Relaxed point defects in Sn3ZnO7 (P-1)

Each is one defect in a periodic cell, named by the atoms that it adds and removes. Nearby atoms may have rearranged, and its site needn't be the most stable one. Unless it was free, the lattice is the bulk crystal's, which may come from another functional.

One interstitial Sn atom (O56Sn25Zn8, charge +3, atomic moments summing to 0.8 μB), loosely relaxed in r2SCAN:
89
Lattice="-6.4436 4.1816 -6.3668 7.4305 -2.664 -6.488 -9.4558 -7.0644 -0.085" pbc="T T T"
O -1.072 -0.027 -12.226
Sn -7.479 -4.635 -11.983
Sn -2.806 -1.018 -12.02
O -4.544 -2.183 -11.898
O -1.675 -2.597 -11.26
O -7.51 -2.737 -11.188
O -5.9 -4.912 -10.647
Zn -0.719 0.792 -10.509
Sn 0.2 -2.587 -10.29
O -8.454 -5.285 -10.167
Sn -5.668 -2.589 -10.23
O 2.721 -0.851 -10.056
O -2.868 -0.425 -10.044
O -5.945 -0.767 -9.419
O -0.155 -0.767 -9.364
Sn -6.714 -6.27 -9.13
O -4.148 -3.17 -9.072
Sn -3.406 1.315 -9.137
O 1.615 -3.159 -9.023
O -10.088 -3.029 -8.982
Zn -2.541 -2.149 -8.972
Zn 3.285 -2.334 -8.802
O -12.713 -3.591 -8.691
O -1.013 -3.519 -8.66
Sn -8.51 -4.071 -8.515
O -6.688 -3.42 -8.544
Zn -9.594 -1.155 -8.503
O -5.018 -5.705 -8.162
O -7.379 1.28 -8.11
O -1.5 1.47 -8.094
O -8.095 -5.955 -7.622
O -2.215 -6.139 -7.515
Sn -6.277 -0.384 -7.461
O -4.522 0.87 -7.512
Sn -3.922 -7.33 -7.449
Sn -0.448 -0.231 -7.395
Sn -5.047 -3.813 -7.334
Sn 0.632 -3.691 -7.343
O -8.065 -1.369 -7.263
O -2.167 -1.22 -7.281
O 3.598 -1.035 -7.312
Sn -11.279 -3.742 -7.246
O -10.861 -1.807 -6.702
O -5.064 -1.843 -6.704
O 0.756 -1.709 -6.705
O -2.837 -8.833 -6.644
O -9.186 -3.814 -6.525
O 2.519 -3.68 -6.443
O -3.284 -3.759 -6.333
O -5.581 3.158 -6.084
O -6.29 -4.316 -5.795
O -0.433 -4.292 -5.779
O -12.244 -4.347 -5.677
Sn -3.259 -1.786 -5.706
Sn 2.547 -1.751 -5.701
Sn -2.168 -5.286 -5.566
Sn -9.064 -1.812 -5.597
Sn -4.45 1.545 -5.569
O -3.912 -6.444 -5.518
Sn -8.03 -5.284 -5.482
O -6.205 0.436 -5.519
O -0.296 0.658 -5.477
O -6.933 -6.908 -4.964
O -3.171 0.1 -4.923
O -1.572 -1.901 -4.389
O 4.239 -1.893 -4.395
O -7.436 -2.052 -4.337
Zn -5.855 -3.375 -4.106
Zn -0.089 -3.321 -4.098
Sn -5.152 -6.883 -3.993
Zn -11.689 -3.438 -4.027
O -10.023 -2.612 -4.039
O 1.584 -2.389 -4.039
O -4.265 -2.336 -4.008
Sn -1.403 0.163 -3.832
O -2.343 -4.51 -3.668
O -8.126 -4.752 -3.531
O -11.279 -5.124 -2.978
O -5.276 -5.079 -2.949
Sn -2.745 -2.691 -2.781
Sn -8.599 -2.922 -2.674
O 0.059 -0.319 -2.538
Zn -7.81 -6.4 -2.408
O -2.531 -0.733 -2.151
O -6.782 -2.946 -1.691
O -3.838 -3.424 -1.147
Sn -5.705 -4.469 -0.952
Sn -0.835 -1.044 -0.862
O -7.284 -5.661 -0.686

O in place of one Zn atom (O57Sn24Zn7, charge +2), loosely relaxed in r2SCAN:
88
Lattice="-6.4436 4.1816 -6.3668 7.4305 -2.664 -6.488 -9.4558 -7.0644 -0.085" pbc="T T T"
O -1.111 0.053 -12.15
Sn -7.566 -4.549 -12.1
Sn -2.805 -1.009 -11.991
O -4.537 -2.183 -11.928
O -1.672 -2.586 -11.275
O -5.867 -4.807 -10.83
O -8.526 -5.216 -10.412
Sn -5.644 -2.796 -10.373
Zn -0.683 0.829 -10.425
Sn 0.144 -2.62 -10.222
O -2.993 -0.452 -9.978
O 2.865 -0.376 -9.967
O -5.775 -0.619 -9.405
O -0.265 -0.816 -9.322
Sn -7.035 -5.665 -9.154
O -10.067 -3.19 -9.034
O -4.227 -2.996 -9.008
O 1.654 -3.032 -8.969
Zn 3.333 -2.107 -8.973
Sn -3.348 1.28 -8.969
Zn -8.417 -2.244 -8.887
Zn -2.536 -2.113 -8.856
O -6.812 -3.512 -8.677
O -12.72 -3.683 -8.617
O -1.009 -3.502 -8.616
O -5.168 -5.625 -8.202
O -1.5 1.355 -8.093
O -7.416 1.292 -7.961
Sn -4.01 -7.218 -7.505
O -8.121 -6.147 -7.511
O -2.299 -6.056 -7.519
O -4.528 0.885 -7.38
Sn -10.999 -3.8 -7.331
Sn -5.179 -3.738 -7.335
Sn 0.675 -3.724 -7.326
O 3.722 -1.173 -7.266
Sn -0.413 -0.251 -7.344
O -7.963 -1.327 -7.188
O -2.196 -1.18 -7.167
Sn -6.3 -0.222 -7.197
O -2.882 -8.744 -6.772
O -10.914 -1.847 -6.653
O -5.134 -1.773 -6.652
O 0.723 -1.767 -6.598
O -9.201 -3.775 -6.332
O -3.387 -3.713 -6.326
O 2.424 -3.665 -6.229
O -5.591 3.232 -6.211
O -0.459 -4.378 -5.854
O -12.131 -4.358 -5.788
O -6.327 -4.321 -5.796
Sn 2.562 -1.687 -5.774
Sn -8.081 -5.289 -5.575
Sn -2.247 -5.226 -5.557
Sn -9.137 -1.829 -5.615
Sn -3.342 -1.748 -5.61
O -3.982 -6.442 -5.521
Sn -4.429 1.759 -5.451
O -0.352 0.608 -5.437
O -6.174 0.586 -5.33
O -6.986 -6.952 -4.874
O -1.075 -6.841 -4.857
O -3.35 0.153 -4.727
O -1.704 -1.928 -4.367
O -7.472 -2.026 -4.322
O 3.997 -1.991 -4.326
Zn -11.727 -3.508 -4.071
Zn -5.937 -3.436 -4.078
Sn -5.12 -6.912 -3.898
O -10.124 -2.473 -3.934
O -4.29 -2.482 -3.942
O 0.288 -3.676 -3.794
O 1.214 -2.721 -3.758
Sn -1.437 0.083 -3.806
O -8.225 -4.742 -3.595
O -2.353 -4.749 -3.57
O -11.248 -5.154 -2.984
O -5.522 -5.128 -2.993
Sn -8.633 -2.94 -2.679
Sn -2.714 -2.902 -2.747
O 0.089 -0.381 -2.562
Zn -7.783 -6.379 -2.46
O -2.574 -0.791 -2.152
O -6.762 -2.941 -1.731
O -3.883 -3.326 -1.089
Sn -5.609 -4.519 -1.028
Sn -0.94 -0.97 -0.859
O -7.355 -5.518 -0.763

O in place of one Zn atom (O57Sn24Zn7, charge -2), loosely relaxed in r2SCAN:
88
Lattice="-6.4436 4.1816 -6.3668 7.4305 -2.664 -6.488 -9.4558 -7.0644 -0.085" pbc="T T T"
Sn -7.56 -4.57 -12.079
O -1.12 0.011 -12.146
Sn -2.844 -1.012 -11.973
O -4.563 -2.208 -11.899
O -1.705 -2.607 -11.256
O -5.875 -4.785 -10.805
O -8.53 -5.277 -10.418
Zn -0.753 0.851 -10.41
Sn -5.698 -2.696 -10.279
Sn 0.149 -2.62 -10.261
O -2.901 -0.473 -9.98
O 2.835 -0.415 -9.977
O -0.22 -0.809 -9.354
O -6.351 -1.157 -9.216
Sn -7.037 -5.696 -9.148
Sn -3.494 1.331 -9.102
O -9.994 -3.153 -8.996
O -4.195 -3.122 -9.019
O 1.629 -3.084 -8.999
Zn -8.31 -2.14 -8.868
Zn -2.562 -2.14 -8.876
Zn 3.285 -2.135 -8.931
O -6.859 -3.69 -8.597
O -12.67 -3.633 -8.623
O -1.021 -3.513 -8.649
O -5.172 -5.686 -8.161
O -1.579 1.335 -8.118
O -7.453 1.288 -7.944
Sn -4.015 -7.257 -7.49
O -8.154 -6.149 -7.514
O -2.298 -6.095 -7.547
Sn -6.253 -0.285 -7.415
Sn -0.444 -0.249 -7.38
O -4.486 0.854 -7.372
Sn -11.002 -3.834 -7.35
Sn -5.181 -3.762 -7.342
Sn 0.64 -3.723 -7.3
O -2.187 -1.235 -7.17
O 3.7 -1.205 -7.233
O -7.998 -1.305 -7.107
O -2.922 -8.769 -6.688
O 0.745 -1.74 -6.741
O -10.947 -1.878 -6.634
O -5.109 -1.802 -6.635
O -9.232 -3.804 -6.301
O -3.397 -3.737 -6.321
O 2.452 -3.662 -6.296
O -5.589 3.213 -6.217
O -12.164 -4.363 -5.799
O -6.341 -4.258 -5.783
O -0.489 -4.334 -5.847
Sn 2.517 -1.683 -5.71
Sn -8.061 -5.294 -5.582
Sn -2.199 -5.219 -5.563
Sn -9.162 -1.841 -5.603
Sn -3.34 -1.77 -5.604
O -3.944 -6.429 -5.54
Sn -4.455 1.701 -5.472
O -6.188 0.525 -5.409
O -0.347 0.59 -5.432
O -6.829 -6.829 -4.97
O -1.108 -6.881 -4.881
O -3.335 0.14 -4.738
O -1.703 -1.923 -4.366
O -7.489 -2.053 -4.311
O 4.143 -1.948 -4.34
Zn -11.76 -3.511 -4.079
Zn -5.913 -3.429 -4.056
O 1.434 -1.79 -4.001
Sn -5.038 -6.903 -3.901
O -10.13 -2.518 -3.938
O -4.292 -2.453 -3.922
Sn -1.434 0.067 -3.79
O -8.241 -4.762 -3.599
O -2.563 -4.752 -3.604
O 1.174 -3.253 -3.641
O -11.302 -5.16 -2.987
O -5.534 -5.135 -2.972
Sn -2.701 -2.915 -2.758
Sn -8.627 -2.95 -2.683
Zn -7.75 -6.409 -2.479
O 0.013 -0.232 -2.449
O -2.602 -0.807 -2.144
O -6.758 -2.958 -1.741
O -3.895 -3.349 -1.08
Sn -5.622 -4.528 -1.003
O -7.369 -5.534 -0.759
Sn -0.962 -0.988 -0.839

O in place of one Zn atom (O57Sn24Zn7, charge +1, atomic moments summing to 0.9 μB), loosely relaxed in r2SCAN:
88
Lattice="-6.4436 4.1816 -6.3668 7.4305 -2.664 -6.488 -9.4558 -7.0644 -0.085" pbc="T T T"
O -1.108 0.057 -12.155
Sn -7.565 -4.546 -12.09
Sn -2.801 -1.008 -11.993
O -4.533 -2.191 -11.929
O -1.663 -2.587 -11.289
O -5.869 -4.792 -10.82
O -8.53 -5.214 -10.406
Sn -5.645 -2.763 -10.36
Zn -0.685 0.829 -10.424
Sn 0.148 -2.616 -10.224
O -2.975 -0.457 -9.986
O 2.849 -0.374 -9.968
O -5.765 -0.669 -9.379
O -0.259 -0.818 -9.319
Sn -7.031 -5.661 -9.153
O -10.066 -3.189 -9.035
O -4.226 -3.002 -9.003
O 1.645 -3.028 -8.965
Zn 3.32 -2.106 -8.972
Sn -3.355 1.269 -8.981
Zn -8.423 -2.238 -8.881
Zn -2.538 -2.112 -8.858
O -6.818 -3.516 -8.668
O -12.715 -3.683 -8.62
O -1.016 -3.505 -8.625
O -5.175 -5.629 -8.186
O -1.502 1.353 -8.101
O -7.429 1.289 -7.945
Sn -4.017 -7.223 -7.501
O -8.119 -6.15 -7.51
O -2.303 -6.06 -7.526
O -4.519 0.887 -7.377
Sn -11.002 -3.805 -7.336
Sn -5.18 -3.737 -7.333
Sn 0.666 -3.73 -7.326
O 3.71 -1.183 -7.251
Sn -0.415 -0.253 -7.345
O -7.957 -1.333 -7.189
O -2.206 -1.17 -7.17
Sn -6.289 -0.224 -7.229
O -2.887 -8.742 -6.754
O -10.909 -1.848 -6.662
O -5.131 -1.775 -6.645
O 0.713 -1.769 -6.594
O -9.201 -3.775 -6.334
O -3.389 -3.709 -6.328
O 2.424 -3.676 -6.241
O -5.588 3.236 -6.205
O -0.469 -4.396 -5.873
O -12.136 -4.352 -5.791
O -6.327 -4.321 -5.789
Sn 2.548 -1.708 -5.75
Sn -8.082 -5.294 -5.573
Sn -2.247 -5.22 -5.558
Sn -9.133 -1.827 -5.618
Sn -3.339 -1.742 -5.601
O -3.984 -6.439 -5.523
Sn -4.431 1.755 -5.45
O -0.36 0.618 -5.439
O -6.173 0.577 -5.342
O -6.991 -6.958 -4.875
O -1.081 -6.84 -4.847
O -3.348 0.161 -4.721
O -1.699 -1.916 -4.375
O -7.471 -2.025 -4.326
O 4.024 -1.983 -4.328
Zn -11.726 -3.507 -4.073
Zn -5.926 -3.43 -4.072
Sn -5.122 -6.918 -3.903
O -10.123 -2.472 -3.943
O -4.284 -2.481 -3.94
O 0.305 -3.681 -3.813
O 1.278 -2.683 -3.776
Sn -1.432 0.086 -3.797
O -8.235 -4.744 -3.596
O -2.358 -4.745 -3.571
O -11.27 -5.149 -2.978
O -5.528 -5.137 -2.995
Sn -2.703 -2.896 -2.755
Sn -8.633 -2.94 -2.684
O 0.077 -0.364 -2.548
Zn -7.793 -6.379 -2.449
O -2.578 -0.795 -2.148
O -6.756 -2.945 -1.755
O -3.882 -3.327 -1.093
Sn -5.607 -4.514 -1.033
Sn -0.933 -0.969 -0.864
O -7.353 -5.515 -0.755

O in place of one Sn atom (O57Sn23Zn8, charge -2), loosely relaxed in r2SCAN:
88
Lattice="-6.4436 4.1816 -6.3668 7.4305 -2.664 -6.488 -9.4558 -7.0644 -0.085" pbc="T T T"
O -1.109 -0.019 -12.215
O -4.545 -2.07 -12.089
Sn -7.511 -4.489 -11.955
Sn -2.86 -1.028 -12.035
O -1.66 -2.601 -11.313
O -5.962 -5.045 -10.764
Zn -0.773 0.809 -10.461
O -8.595 -5.297 -10.371
Sn 0.148 -2.629 -10.258
O -2.886 -0.386 -10.041
O 2.735 -0.538 -9.916
O -5.409 -2.053 -9.675
O -0.298 -0.868 -9.33
Sn -7.039 -5.723 -9.156
O -5.594 -0.668 -9.182
Zn -8.17 -2.412 -9.123
Sn -3.455 1.329 -9.056
O -10.021 -3.09 -9
O 1.645 -3.118 -9.034
O -4.367 -2.768 -8.963
Zn -2.514 -2.052 -8.962
Zn 3.276 -2.132 -8.832
O -1.035 -3.517 -8.658
O -12.685 -3.643 -8.603
O -7.023 -3.825 -8.354
O -5.12 -5.654 -8.179
O -7.306 1.319 -8.065
O -1.552 1.329 -8.106
O -2.299 -6.086 -7.564
Sn -4.036 -7.251 -7.475
O -8.124 -6.249 -7.482
Sn -10.979 -3.833 -7.355
Sn 0.691 -3.773 -7.362
Sn -0.429 -0.27 -7.362
O -4.493 0.908 -7.355
Sn -5.297 -3.768 -7.325
O -7.956 -1.35 -7.279
O -2.195 -1.237 -7.191
O 3.67 -1.172 -7.164
Sn -6.262 -0.266 -7.245
O -2.88 -8.739 -6.718
O 0.698 -1.806 -6.651
O -10.934 -1.9 -6.626
O -5.165 -1.825 -6.546
O -3.402 -3.742 -6.41
O 2.506 -3.632 -6.408
O -9.219 -3.815 -6.287
O -5.568 3.253 -6.185
O -0.509 -4.27 -5.868
O -12.076 -4.428 -5.779
O -6.3 -4.347 -5.68
Sn -9.12 -1.829 -5.689
Sn -8.06 -5.317 -5.584
Sn -2.249 -5.27 -5.617
Sn -3.32 -1.803 -5.634
Sn 2.491 -1.724 -5.629
O -4.057 -6.357 -5.546
O -6.181 0.572 -5.373
O -0.349 0.572 -5.43
Sn -4.418 1.762 -5.424
O -6.959 -6.912 -4.848
O -1.363 -6.86 -4.785
O -3.311 0.099 -4.783
O -7.471 -2.032 -4.369
O -1.618 -1.945 -4.365
O 4.153 -1.911 -4.339
Zn -0.121 -3.457 -4.146
Zn -11.744 -3.408 -4.105
Zn -5.922 -3.421 -3.993
O -4.231 -2.528 -3.963
O -10.119 -2.424 -3.966
O 1.504 -2.436 -3.975
Sn -5.087 -6.907 -3.888
Sn -1.458 0.138 -3.796
O -8.275 -4.756 -3.601
O -2.084 -4.593 -3.644
O -11.323 -5.121 -2.988
O -5.52 -5.132 -2.943
Sn -8.654 -2.943 -2.723
Sn -2.704 -2.882 -2.716
O 0.048 -0.29 -2.538
Zn -7.777 -6.369 -2.429
O -2.575 -0.784 -2.162
O -6.776 -2.962 -1.819
O -3.803 -3.4 -1.147
Sn -5.63 -4.538 -0.961
Sn -0.889 -0.949 -0.845
O -7.391 -5.513 -0.726

O in place of one Sn atom (O57Sn23Zn8, charge -4), loosely relaxed in r2SCAN:
88
Lattice="-6.4436 4.1816 -6.3668 7.4305 -2.664 -6.488 -9.4558 -7.0644 -0.085" pbc="T T T"
O -1.153 -0.003 -12.205
Sn -7.538 -4.484 -11.975
O -4.556 -2.103 -12.014
Sn -2.881 -1.05 -11.974
O -1.655 -2.6 -11.277
O -6.02 -5.058 -10.785
O -8.629 -5.316 -10.402
Zn -0.799 0.787 -10.449
Sn 0.158 -2.618 -10.238
O -2.859 -0.367 -9.987
O 2.725 -0.564 -9.935
O -0.228 -0.835 -9.321
Sn -7.085 -5.768 -9.175
O -5.674 -0.451 -9.247
Zn -8.115 -2.373 -9.146
O -6.162 -1.875 -9.087
O -3.895 -3.466 -8.986
O -9.999 -3.072 -8.986
O 1.664 -3.087 -8.999
Sn -3.447 1.367 -9.045
Zn -2.722 -2.074 -8.902
Zn 3.302 -2.129 -8.85
O -12.664 -3.609 -8.595
O -0.952 -3.534 -8.641
O -7.126 -3.931 -8.352
O -5.198 -5.743 -8.229
O -1.552 1.346 -8.076
O -7.373 1.356 -8.003
O -2.304 -6.075 -7.58
Sn -5.261 -3.642 -7.613
Sn -4.051 -7.229 -7.486
O -8.117 -6.312 -7.479
Sn -0.436 -0.279 -7.352
O -4.473 0.959 -7.351
Sn -10.967 -3.811 -7.329
Sn 0.698 -3.768 -7.343
Sn -6.258 -0.257 -7.298
O -7.999 -1.258 -7.219
O -2.185 -1.245 -7.182
O 3.69 -1.225 -7.153
O -2.897 -8.729 -6.736
O -10.924 -1.877 -6.614
O -5.086 -1.763 -6.614
O 0.692 -1.807 -6.611
O -9.182 -3.807 -6.342
O 2.483 -3.642 -6.334
O -3.445 -3.735 -6.245
O -5.589 3.256 -6.19
O -0.519 -4.259 -5.859
O -6.244 -4.278 -5.836
O -12.076 -4.373 -5.746
Sn -9.094 -1.827 -5.673
O -4.07 -6.379 -5.558
Sn -7.983 -5.27 -5.649
Sn -2.278 -5.24 -5.619
Sn -3.316 -1.808 -5.611
Sn 2.5 -1.704 -5.621
O -6.166 0.566 -5.378
O -0.31 0.597 -5.428
Sn -4.405 1.775 -5.436
O -6.919 -6.877 -4.864
O -1.426 -6.864 -4.853
O -3.269 0.12 -4.805
O -7.421 -2.023 -4.36
O -1.604 -1.93 -4.343
O 4.161 -1.899 -4.319
Zn -0.121 -3.401 -4.175
Zn -5.862 -3.452 -4.127
Zn -11.774 -3.301 -4.008
O -10.027 -2.585 -4.049
O 1.517 -2.357 -3.954
Sn -5.055 -6.888 -3.877
O -4.262 -2.419 -3.902
Sn -1.431 0.162 -3.803
O -8.179 -4.736 -3.632
O -2.187 -4.577 -3.639
O -11.312 -5.122 -2.99
O -5.475 -5.095 -2.95
Sn -8.614 -2.924 -2.713
Sn -2.728 -2.874 -2.692
Zn -7.763 -6.347 -2.462
O 0.057 -0.273 -2.525
O -2.572 -0.762 -2.168
O -6.768 -2.968 -1.751
O -3.845 -3.357 -1.115
Sn -5.631 -4.521 -0.934
Sn -0.918 -0.934 -0.836
O -7.383 -5.525 -0.737

O in place of one Sn atom (O57Sn23Zn8, charge -1, atomic moments summing to 0.9 μB), loosely relaxed in r2SCAN:
88
Lattice="-6.4436 4.1816 -6.3668 7.4305 -2.664 -6.488 -9.4558 -7.0644 -0.085" pbc="T T T"
O -1.091 -0.028 -12.207
Sn -7.509 -4.486 -11.956
O -4.522 -2.103 -12.016
Sn -2.847 -1.025 -12.029
O -1.651 -2.594 -11.312
O -5.946 -5.022 -10.762
Zn -0.743 0.826 -10.467
O -8.577 -5.28 -10.364
Sn 0.155 -2.631 -10.258
O -2.935 -0.406 -10.024
O 2.746 -0.521 -9.919
O -5.363 -2.15 -9.745
O -5.652 -0.88 -9.307
O -0.318 -0.866 -9.332
Sn -7.023 -5.708 -9.155
Zn -8.198 -2.41 -9.131
Sn -3.43 1.352 -9.051
O -10.028 -3.101 -9.001
O 1.65 -3.105 -9.026
O -4.356 -2.766 -9.037
Zn -2.448 -2.02 -8.959
Zn 3.282 -2.112 -8.838
O -1.033 -3.513 -8.657
O -12.688 -3.642 -8.593
O -6.958 -3.767 -8.392
O -5.119 -5.65 -8.157
O -7.297 1.295 -8.11
O -1.545 1.331 -8.1
O -2.306 -6.084 -7.557
Sn -4.034 -7.263 -7.466
O -8.12 -6.215 -7.482
Sn 0.694 -3.765 -7.361
Sn -0.415 -0.258 -7.359
O -4.51 0.859 -7.387
Sn -10.973 -3.829 -7.348
Sn -5.296 -3.805 -7.267
O -7.956 -1.332 -7.279
O -2.182 -1.236 -7.183
O 3.674 -1.182 -7.155
Sn -6.271 -0.258 -7.233
O -2.872 -8.749 -6.718
O -10.929 -1.896 -6.62
O -5.16 -1.829 -6.604
O 0.704 -1.8 -6.64
O -3.4 -3.731 -6.428
O 2.499 -3.646 -6.391
O -9.203 -3.805 -6.293
O -5.563 3.245 -6.194
O -0.513 -4.276 -5.873
O -12.083 -4.426 -5.788
Sn -9.118 -1.826 -5.68
Sn -8.071 -5.318 -5.561
Sn -2.255 -5.272 -5.618
O -6.314 -4.346 -5.645
Sn -3.329 -1.788 -5.642
Sn 2.499 -1.734 -5.62
O -4.063 -6.353 -5.543
O -6.17 0.568 -5.372
O -0.353 0.581 -5.429
Sn -4.417 1.765 -5.426
O -6.97 -6.922 -4.831
O -1.366 -6.856 -4.77
O -3.321 0.106 -4.784
O -7.468 -2.025 -4.365
O -1.642 -1.923 -4.37
O 4.159 -1.922 -4.332
Zn -0.181 -3.345 -4.21
Zn -11.749 -3.407 -4.114
Zn -5.941 -3.415 -3.952
O -4.252 -2.509 -3.978
O 1.509 -2.482 -3.965
O -10.118 -2.424 -3.962
Sn -5.092 -6.897 -3.883
Sn -1.464 0.149 -3.793
O -2.125 -4.577 -3.659
O -8.274 -4.75 -3.583
O -11.328 -5.12 -2.98
O -5.515 -5.124 -2.922
Sn -8.659 -2.939 -2.71
Sn -2.74 -2.877 -2.712
O 0.05 -0.301 -2.55
Zn -7.78 -6.37 -2.427
O -2.572 -0.798 -2.155
O -6.775 -2.962 -1.792
O -3.832 -3.387 -1.13
Sn -5.632 -4.537 -0.931
Sn -0.88 -0.958 -0.854
O -7.39 -5.51 -0.72

O in place of one Sn atom (O57Sn23Zn8, charge -3, atomic moments summing to 0.9 μB), loosely relaxed in r2SCAN:
88
Lattice="-6.4436 4.1816 -6.3668 7.4305 -2.664 -6.488 -9.4558 -7.0644 -0.085" pbc="T T T"
O -1.152 0.007 -12.193
Sn -7.517 -4.491 -11.963
O -4.56 -2.09 -12.033
Sn -2.882 -1.043 -11.972
O -1.627 -2.598 -11.333
O -5.989 -5.075 -10.78
O -8.6 -5.311 -10.384
Zn -0.773 0.803 -10.446
Sn 0.144 -2.613 -10.234
O -2.902 -0.403 -9.976
O 2.743 -0.56 -9.917
O -5.972 -1.876 -9.403
O -0.251 -0.837 -9.322
Sn -7.055 -5.761 -9.163
O -5.773 -0.482 -9.225
Zn -8.097 -2.403 -9.138
O -4.162 -3.194 -9.042
O -9.99 -3.079 -8.99
O 1.644 -3.098 -9.003
Sn -3.431 1.353 -9.046
Zn -2.648 -2.133 -8.874
Zn 3.283 -2.14 -8.835
O -12.661 -3.619 -8.594
O -1.003 -3.519 -8.647
O -7.088 -3.908 -8.342
O -5.161 -5.71 -8.194
O -1.541 1.34 -8.082
O -7.373 1.36 -7.999
O -2.305 -6.063 -7.573
Sn -4.039 -7.236 -7.48
O -8.112 -6.299 -7.474
Sn -5.264 -3.717 -7.481
Sn -0.429 -0.279 -7.351
O -4.478 0.948 -7.353
Sn -10.957 -3.816 -7.343
Sn 0.693 -3.773 -7.343
O -7.93 -1.332 -7.267
O -2.183 -1.244 -7.174
O 3.689 -1.207 -7.156
Sn -6.262 -0.21 -7.238
O -2.886 -8.724 -6.72
O -10.908 -1.881 -6.624
O -5.116 -1.775 -6.637
O 0.692 -1.812 -6.61
O 2.489 -3.64 -6.354
O -9.192 -3.813 -6.302
O -3.424 -3.731 -6.314
O -5.586 3.255 -6.189
O -0.524 -4.262 -5.86
O -12.061 -4.393 -5.763
O -6.26 -4.303 -5.769
Sn -9.081 -1.829 -5.694
O -4.068 -6.366 -5.551
Sn -8.004 -5.297 -5.623
Sn -2.274 -5.25 -5.607
Sn -3.334 -1.795 -5.622
Sn 2.508 -1.71 -5.622
O -6.16 0.581 -5.35
O -0.32 0.584 -5.424
Sn -4.4 1.789 -5.424
O -6.924 -6.891 -4.851
O -1.423 -6.873 -4.822
O -3.285 0.12 -4.8
O -7.434 -2.022 -4.361
O -1.62 -1.932 -4.345
O 4.168 -1.908 -4.319
Zn -0.128 -3.343 -4.208
Zn -5.891 -3.445 -4.064
Zn -11.739 -3.344 -4.066
O -10.057 -2.476 -4.004
O 1.529 -2.376 -3.955
Sn -5.057 -6.893 -3.874
O -4.258 -2.45 -3.929
Sn -1.444 0.162 -3.797
O -8.212 -4.745 -3.621
O -2.171 -4.594 -3.632
O -11.298 -5.105 -2.992
O -5.491 -5.107 -2.94
Sn -8.624 -2.94 -2.719
Sn -2.73 -2.878 -2.697
O 0.045 -0.278 -2.523
Zn -7.769 -6.363 -2.445
O -2.581 -0.761 -2.168
O -6.772 -2.962 -1.776
O -3.833 -3.369 -1.119
Sn -5.627 -4.526 -0.937
Sn -0.924 -0.926 -0.827
O -7.383 -5.52 -0.731

Zn in place of one O atom (O55Sn24Zn9, charge +2), loosely relaxed in r2SCAN:
88
Lattice="-6.4436 4.1816 -6.3668 7.4305 -2.664 -6.488 -9.4558 -7.0644 -0.085" pbc="T T T"
O -1.123 0.05 -12.189
Sn -7.6 -4.556 -12.08
Sn -2.789 -1.016 -11.986
O -4.641 -2.104 -11.819
O -1.73 -2.586 -11.23
O -5.89 -4.846 -10.805
Zn -0.733 0.951 -10.48
O -8.53 -5.212 -10.391
Sn 0.131 -2.57 -10.278
Sn -5.669 -2.884 -10.197
O -3.256 -0.397 -10.025
O 2.781 -0.431 -9.986
O -0.403 -0.781 -9.387
O -6.1 -1.08 -9.283
Sn -7.042 -5.723 -9.139
Sn -3.462 1.475 -9.053
O -4.145 -3.189 -8.955
O -10.057 -3.111 -8.984
O 1.605 -2.964 -8.981
Zn 3.312 -2.111 -8.956
Zn -2.593 -2.073 -8.883
Zn -8.346 -2.246 -8.848
O -6.835 -3.658 -8.58
O -12.716 -3.553 -8.611
O -1.036 -3.489 -8.621
O -5.21 -5.689 -8.114
O -7.4 1.273 -8.054
O -1.599 1.404 -8.119
O -8.145 -6.178 -7.508
O -2.295 -6.062 -7.485
O -4.547 0.892 -7.451
Sn -4.047 -7.234 -7.437
Sn 0.616 -3.677 -7.384
Sn -6.249 -0.322 -7.365
Sn -0.469 -0.169 -7.418
Sn -11.018 -3.771 -7.318
Sn -5.136 -3.794 -7.27
O -8.01 -1.28 -7.156
O 3.686 -1.255 -7.213
O -2.19 -1.192 -7.181
O -2.923 -8.771 -6.753
O -10.973 -1.83 -6.57
O -5.084 -1.814 -6.592
O 0.603 -1.728 -6.531
O -9.205 -3.764 -6.339
O -3.341 -3.73 -6.26
O 2.342 -3.699 -6.226
O -5.607 3.234 -6.236
O -12.158 -4.39 -5.79
O -6.314 -4.288 -5.735
O -0.471 -4.087 -5.678
Sn 2.527 -1.671 -5.659
Sn -8.068 -5.264 -5.574
Sn -9.144 -1.829 -5.602
Sn -3.299 -1.75 -5.585
O -3.961 -6.417 -5.498
Sn -2.202 -5.245 -5.53
O -0.367 0.66 -5.461
Sn -4.48 1.73 -5.49
O -6.2 0.542 -5.429
O -6.931 -6.868 -4.886
O -1.056 -6.845 -4.869
Zn -0.558 -2.198 -4.767
O -3.349 0.151 -4.731
Zn 1.124 -4.317 -4.399
O -7.475 -2.003 -4.293
O 4.123 -1.902 -4.322
Zn -11.747 -3.482 -4.101
Zn -5.917 -3.361 -4.052
O 1.403 -2.385 -4.013
Sn -5.093 -6.81 -3.866
O -10.129 -2.495 -3.947
O -4.223 -2.442 -3.896
Sn -1.468 0.243 -3.803
O -2.429 -4.758 -3.562
O -8.263 -4.724 -3.587
O -11.33 -5.09 -2.947
O -5.511 -5.026 -2.939
Sn -8.664 -2.927 -2.666
Sn -2.782 -3.002 -2.634
O 0.035 -0.304 -2.579
Zn -7.816 -6.343 -2.463
O -2.57 -0.858 -2.247
O -6.822 -2.92 -1.638
O -3.943 -3.35 -1.022
Sn -5.685 -4.516 -0.948
Sn -0.933 -0.994 -0.909
O -7.409 -5.515 -0.742
